Relaxed crystal structures

Cs2ZrO3 (Cmcm), relaxed in r2SCAN0:
{"group": "Cmcm", "cell": {"a": 11.303, "b": 7.695, "c": 5.931}, "sites": [["Cs", "8g", 0.1634, 0.1451, 0.25], ["Zr", "4c", 0, 0.5833, 0.25], ["O", "4c", 0, 0.8306, 0.25], ["O", "8e", 0.3829, 0, 0]]}

Li2CO3 (P63/mcm), relaxed in r2SCAN0:
{"group": "P6_3/mcm", "cell": {"a": 4.554, "c": 5.267}, "sites": [["Li", "4d", "1/3", "2/3", 0], ["C", "2a", 0, 0, 0.25], ["O", "6g", 0.2808, 0, 0.25]]}
